Relaxed point defects in In5SnSb3Te (P1)

Each is one defect in a periodic cell, named by the atoms that it adds and removes. Nearby atoms may have rearranged, and its site needn't be the most stable one. Unless it was free, the lattice is the bulk crystal's, which may come from another functional.

One interstitial Hg atom (HgIn50Sb30Sn10Te10, charge +2), relaxed in r2SCAN+rVV10:
101
Lattice="-6.5511 -14.6709 -0.003 -3.2763 -7.2907 14.6324 -13.0968 7.3082 -7.3228" pbc="T T T"
In -16.541 -4.33 -5.838
In -13.227 2.976 -5.832
Sn -18.029 -6.566 -5.187
Sn -14.765 0.772 -5.178
In -16.459 -8.74 -4.483
In -13.178 -1.404 -4.501
Sb -14.767 -3.622 -3.752
Sb -11.487 3.71 -3.727
In -13.222 -5.908 -3.146
In -9.908 1.459 -3.098
Sb -14.866 -8.025 -2.253
Sb -11.578 -0.678 -2.281
In -19.65 -10.132 -1.582
In -13.092 -10.097 -1.577
In -16.385 -2.847 -1.593
In -9.883 -2.811 -1.623
Te -4.821 -5.135 -1.039
Te -8.262 -12.387 -0.798
Te -18.089 -5.081 -0.809
Te -11.6 -5.03 -0.829
Te -14.812 2.289 -0.805
Te -8.234 2.294 -0.826
In -6.559 -14.629 0.03
In -16.384 -7.327 0.023
In -9.896 -7.206 0.017
In -13.13 0.008 -0.04
In -6.522 0.075 0.008
Sb -8.192 -2.156 0.556
Sb -14.824 -2.132 0.632
Sb -1.692 -2.144 0.646
Sb -18.072 -9.516 0.662
Sb -11.497 -9.451 0.657
Sb -5.039 -9.437 0.685
In -6.41 -4.37 1.161
In -13.3 -4.343 1.449
In -16.428 -11.673 1.461
In -9.928 -11.647 1.48
Sn -11.454 -13.872 2.128
Sn -8.169 -6.443 2.119
Sn -11.559 0.873 2.076
Sn -14.79 -6.567 2.161
In -19.724 -8.732 2.823
In -13.199 -8.746 2.797
In -16.441 -1.373 2.822
In -3.337 -1.387 2.812
In -9.972 -1.325 2.793
In -6.59 -8.654 2.942
Hg -8.374 -3.719 3.289
Sb -4.938 -3.624 3.527
Sb -14.743 -10.974 3.603
Sb -8.197 -10.897 3.588
Sb -11.598 -3.624 3.613
In -13.162 -13.231 4.205
In -6.625 -13.175 4.21
In -3.35 -5.867 4.245
In -19.738 -13.215 4.259
In -10.075 -5.96 4.334
In -16.47 -5.881 4.253
Sb -8.283 -15.335 5.018
Sb -18.112 -8.046 5.045
Sb -14.865 -15.348 5.065
Sb -11.64 -8.147 5.088
Sb -4.996 -7.983 5.139
Sb -14.868 -0.66 5.069
In -16.384 -10.148 5.729
In -9.818 -10.186 5.766
In -13.161 -2.763 5.806
In -6.575 -2.823 5.773
Te -18.099 -12.373 6.519
Te -11.546 -12.41 6.506
Te -14.819 -5.046 6.519
Te -8.296 -5.099 6.564
In -16.402 -14.625 7.343
In -9.816 -14.642 7.271
In -19.601 -7.363 7.333
In -13.114 -7.277 7.355
In -6.557 -7.318 7.398
Sb -11.514 -16.794 7.98
Sb -14.81 -9.461 7.954
Sb -8.251 -9.493 7.988
Sb -11.524 -2.13 7.992
In -6.668 -11.675 8.816
In -13.234 -11.641 8.784
In -3.401 -4.317 8.814
In -9.958 -4.309 8.855
Sn -14.753 -13.859 9.436
Sn -8.22 -13.896 9.404
Sn -11.485 -6.53 9.463
Sn -4.942 -6.512 9.491
In -9.91 -8.707 10.138
In -13.177 -16.019 10.165
Sb -8.211 -18.251 10.925
Sb -14.744 -18.238 10.927
Sb -11.496 -10.925 10.897
Sb -4.898 -10.918 10.886
In -9.958 -13.223 11.448
In -6.642 -5.839 11.568
Sb -11.598 -15.303 12.423
Sb -8.312 -7.985 12.364
In -6.503 -10.034 13.008
In -9.853 -17.426 13.06

One interstitial Hg atom (HgIn50Sb30Sn10Te10), relaxed in r2SCAN+rVV10:
101
Lattice="-6.5511 -14.6709 -0.003 -3.2763 -7.2907 14.6324 -13.0968 7.3082 -7.3228" pbc="T T T"
In -16.499 -4.393 -5.813
In -13.219 2.98 -5.827
Sn -18.048 -6.597 -5.174
Sn -14.755 0.768 -5.17
In -16.451 -8.754 -4.473
In -13.189 -1.416 -4.479
Sb -14.777 -3.627 -3.7
Sb -11.486 3.704 -3.709
In -13.203 -5.888 -3.083
In -9.927 1.433 -3.085
Sb -11.607 -0.69 -2.251
Sb -14.855 -8.026 -2.248
In -19.646 -10.141 -1.56
In -13.126 -10.14 -1.562
In -16.412 -2.806 -1.552
In -9.885 -2.805 -1.595
Te -8.277 -12.41 -0.786
Te -18.092 -5.079 -0.793
Te -11.553 -5.06 -0.808
Te -5.01 -5.038 -0.848
Te -8.281 2.288 -0.807
Te -14.743 2.301 -0.677
In -6.575 -14.664 0.034
In -16.368 -7.312 0.026
In -9.856 -7.316 0.015
In -6.569 0.053 0.009
In -13.091 -0.002 0.051
Sb -8.343 -2.047 0.626
Sb -18.06 -9.481 0.653
Sb -11.536 -9.494 0.669
Sb -4.985 -9.525 0.673
Sb -14.809 -2.151 0.668
Sb -1.73 -2.159 0.665
In -16.498 -11.676 1.495
In -9.985 -11.703 1.487
In -13.217 -4.33 1.488
In -6.798 -4.22 1.502
Sn -11.516 -13.902 2.14
Sn -14.737 -6.545 2.125
Hg -5.029 -6.544 2.11
Sn -8.267 -6.553 2.155
Sn -11.503 0.803 2.164
In -19.746 -8.737 2.793
In -13.179 -8.725 2.842
In -16.46 -1.388 2.839
In -3.363 -1.381 2.845
In -6.76 -8.859 2.881
In -9.935 -1.365 2.866
Sb -14.745 -10.961 3.597
Sb -11.497 -3.599 3.614
Sb -4.959 -3.573 3.645
Sb -8.304 -11.071 3.665
In -19.758 -13.205 4.242
In -13.193 -13.228 4.236
In -16.438 -5.854 4.197
In -6.63 -13.266 4.26
In -9.948 -5.877 4.26
In -3.279 -5.816 4.365
Sb -18.065 -8.043 4.959
Sb -8.315 -15.375 5.081
Sb -14.874 -15.342 5.083
Sb -11.597 -8.026 5.087
Sb -5.047 -8.012 5.084
Sb -14.867 -0.674 5.074
In -16.374 -10.154 5.739
In -9.885 -10.143 5.802
In -13.131 -2.784 5.757
In -6.589 -2.77 5.791
Te -18.094 -12.384 6.519
Te -11.57 -12.399 6.538
Te -14.821 -5.049 6.509
Te -8.276 -5.044 6.532
In -19.551 -7.356 7.24
In -9.843 -14.642 7.343
In -16.394 -14.633 7.353
In -13.124 -7.301 7.352
In -6.565 -7.302 7.354
Sb -11.544 -16.796 8.012
Sb -14.823 -9.473 7.98
Sb -8.267 -9.467 8.001
Sb -11.535 -2.136 7.983
In -13.25 -11.66 8.821
In -6.683 -11.658 8.819
In -9.962 -4.326 8.822
In -3.42 -4.31 8.865
Sn -14.781 -13.87 9.472
Sn -8.23 -13.865 9.453
Sn -11.502 -6.537 9.465
Sn -4.955 -6.531 9.473
In -13.197 -16.037 10.18
In -9.919 -8.704 10.169
Sb -14.775 -18.263 10.93
Sb -8.222 -18.244 10.948
Sb -11.506 -10.925 10.92
Sb -4.944 -10.916 10.926
In -9.932 -13.188 11.534
In -6.651 -5.855 11.561
Sb -11.584 -15.326 12.396
Sb -8.317 -7.983 12.389
In -9.86 -17.443 13.086
In -6.592 -10.101 13.059

One interstitial Hg atom (HgIn50Sb30Sn10Te10, charge +1, atomic moments summing to 0.6 μB), relaxed in r2SCAN+rVV10:
101
Lattice="-6.5511 -14.6709 -0.003 -3.2763 -7.2907 14.6324 -13.0968 7.3082 -7.3228" pbc="T T T"
In -16.479 -4.412 -5.81
In -13.243 2.991 -5.831
Sn -18.045 -6.602 -5.178
Sn -14.808 0.786 -5.139
In -16.448 -8.763 -4.481
In -13.213 -1.424 -4.478
Sb -14.768 -3.648 -3.696
Sb -11.494 3.693 -3.708
In -13.187 -5.905 -3.078
In -9.91 1.437 -3.085
Sb -11.608 -0.675 -2.258
Sb -14.857 -8.035 -2.248
In -19.635 -10.121 -1.553
In -13.117 -10.14 -1.564
In -16.392 -2.821 -1.553
In -9.89 -2.818 -1.608
Te -5.009 -5.032 -0.869
Te -8.274 -12.424 -0.793
Te -18.09 -5.072 -0.791
Te -11.543 -5.074 -0.788
Te -8.268 2.28 -0.795
Te -14.726 2.31 -0.653
In -6.563 -14.665 0.026
In -16.364 -7.304 0.025
In -9.826 -7.326 0.003
In -6.558 0.038 0.01
In -13.079 -0.012 0.061
Sb -8.347 -2.073 0.632
Sb -5.002 -9.561 0.67
Sb -18.053 -9.47 0.674
Sb -11.529 -9.482 0.672
Sb -14.811 -2.151 0.674
Sb -1.73 -2.144 0.658
In -16.493 -11.676 1.5
In -9.987 -11.705 1.471
In -13.223 -4.335 1.495
In -6.745 -4.223 1.478
Sn -11.52 -13.902 2.148
Sn -14.747 -6.551 2.138
Sn -8.221 -6.573 2.156
Hg -5.027 -6.578 2.159
Sn -11.486 0.795 2.17
In -19.755 -8.732 2.814
In -13.181 -8.729 2.843
In -16.453 -1.389 2.847
In -3.349 -1.371 2.842
In -6.747 -8.909 2.892
In -9.927 -1.376 2.883
Sb -14.75 -10.956 3.608
Sb -11.487 -3.617 3.611
Sb -8.317 -11.083 3.672
Sb -4.936 -3.571 3.655
In -19.75 -13.216 4.245
In -13.196 -13.223 4.246
In -16.44 -5.843 4.215
In -6.616 -13.266 4.261
In -9.913 -5.871 4.277
In -3.261 -5.788 4.44
Sb -18.065 -8.033 4.997
Sb -8.316 -15.365 5.087
Sb -14.861 -15.346 5.088
Sb -11.581 -8.023 5.071
Sb -5.026 -8.006 5.092
Sb -14.853 -0.685 5.073
In -16.376 -10.159 5.755
In -9.89 -10.142 5.814
In -13.125 -2.798 5.761
In -6.59 -2.776 5.795
Te -18.09 -12.394 6.518
Te -11.575 -12.395 6.547
Te -14.825 -5.05 6.525
Te -8.264 -5.043 6.544
In -19.625 -7.355 7.235
In -9.848 -14.638 7.347
In -13.111 -7.291 7.344
In -16.39 -14.64 7.354
In -6.569 -7.298 7.359
Sb -11.54 -16.797 8.006
Sb -8.257 -9.47 7.996
Sb -14.822 -9.449 7.982
Sb -11.531 -2.141 7.979
In -13.26 -11.653 8.824
In -6.679 -11.658 8.819
In -9.959 -4.325 8.824
In -3.426 -4.305 8.88
Sn -8.227 -13.862 9.449
Sn -14.777 -13.872 9.467
Sn -11.494 -6.536 9.461
Sn -4.947 -6.538 9.472
In -13.201 -16.043 10.169
In -9.913 -8.703 10.158
Sb -14.772 -18.265 10.927
Sb -11.501 -10.921 10.909
Sb -4.941 -10.914 10.921
Sb -8.214 -18.254 10.955
In -9.944 -13.195 11.515
In -6.65 -5.857 11.553
Sb -11.58 -15.334 12.378
Sb -8.317 -7.984 12.38
In -9.875 -17.456 13.07
In -6.578 -10.085 13.05
